Relaxed structures from a DFT study of the gas-phase abstraction Ni(tmeda)Cl2 + OH → Ni(CH3N(CH3)CH2CHN(CH3)CH3)Cl2 + H2O; tmeda: tetramethylethylenediamine

They can include metastable forms and fragments. Learned potentials proposed many of the starting structures.

The products' complex (6 C, 2 Cl, 17 H, 2 N, 1 Ni and 1 O atoms, doublet), relaxed in ωB97X-D3(BJ):
29
pbc="F F F"
Ni -0.323 -1.306 -0.412
C 1.391 -1.257 2.132
H 1.664 -0.744 3.074
H 2.165 -1.082 1.376
H 1.345 -2.341 2.3
N 0.087 -0.787 1.649
C -0.952 -1.021 2.656
H -1.929 -0.737 2.245
H -0.746 -0.451 3.581
H -0.976 -2.093 2.899
C 0.144 0.625 1.214
H -0.874 1.029 1.253
H 0.794 1.236 1.873
C 0.631 0.578 -0.218
H 1.642 0.192 -0.38
H -1.528 -1.653 -2.637
N 0.254 1.497 -1.135
C 0.85 1.45 -2.464
H 0.15 0.987 -3.177
H 1.102 2.469 -2.795
H 1.76 0.838 -2.436
C -0.99 2.246 -1.014
H -1.044 2.969 -1.837
H -1.855 1.562 -1.061
H -1.019 2.802 -0.066
Cl 1.452 -2.631 -0.862
Cl -2.538 -0.846 -0.35
O -0.603 -1.366 -2.668
H -0.053 -2.165 -2.74

The products' complex (6 C, 2 Cl, 17 H, 2 N, 1 Ni and 1 O atoms, doublet), relaxed in ωB97X-V:
29
pbc="F F F"
Ni -0.315 -1.308 -0.41
C 1.391 -1.254 2.13
H 1.648 -0.733 3.073
H 2.174 -1.072 1.382
H 1.358 -2.339 2.304
N 0.085 -0.8 1.632
C -0.952 -1.035 2.645
H -1.933 -0.758 2.237
H -0.743 -0.457 3.567
H -0.969 -2.106 2.895
C 0.136 0.615 1.199
H -0.885 1.017 1.241
H 0.785 1.228 1.861
C 0.621 0.569 -0.235
H 1.639 0.191 -0.396
H -1.507 -1.64 -2.606
N 0.247 1.5 -1.145
C 0.842 1.462 -2.475
H 0.141 1.01 -3.196
H 1.096 2.485 -2.798
H 1.753 0.849 -2.454
C -0.992 2.257 -1.016
H -1.038 2.994 -1.829
H -1.866 1.583 -1.074
H -1.018 2.802 -0.06
Cl 1.451 -2.669 -0.833
Cl -2.541 -0.848 -0.353
O -0.574 -1.372 -2.581
H -0.032 -2.171 -2.702

The reactants' complex (6 C, 2 Cl, 17 H, 2 N, 1 Ni and 1 O atoms, doublet), relaxed in ωB97X-D3(BJ):
29
pbc="F F F"
Ni -0.648 1.284 -0.059
C 2.361 0.86 0.029
H 2.24 0.56 1.073
H 3.227 0.342 -0.418
H 2.528 1.942 0.021
N 1.152 0.545 -0.761
C 1.398 0.999 -2.147
H 0.518 0.787 -2.762
H 2.291 0.493 -2.553
H 1.574 2.084 -2.137
C 0.889 -0.913 -0.739
H 1.82 -1.467 -0.952
H 0.166 -1.124 -1.537
C 0.319 -1.321 0.61
H 1.023 -1.068 1.413
H 0.16 -2.414 0.644
N -0.942 -0.6 0.867
C -1.207 -0.475 2.31
H -2.114 0.126 2.449
H -0.375 0.048 2.794
H -1.346 -1.474 2.762
C -2.08 -1.283 0.225
H -2.972 -0.654 0.33
H -1.884 -1.421 -0.843
H -2.253 -2.261 0.709
Cl -2.593 2.136 0.419
Cl 0.286 2.356 1.61
O -1.308 0.81 -1.678
H -2.227 1.105 -1.682
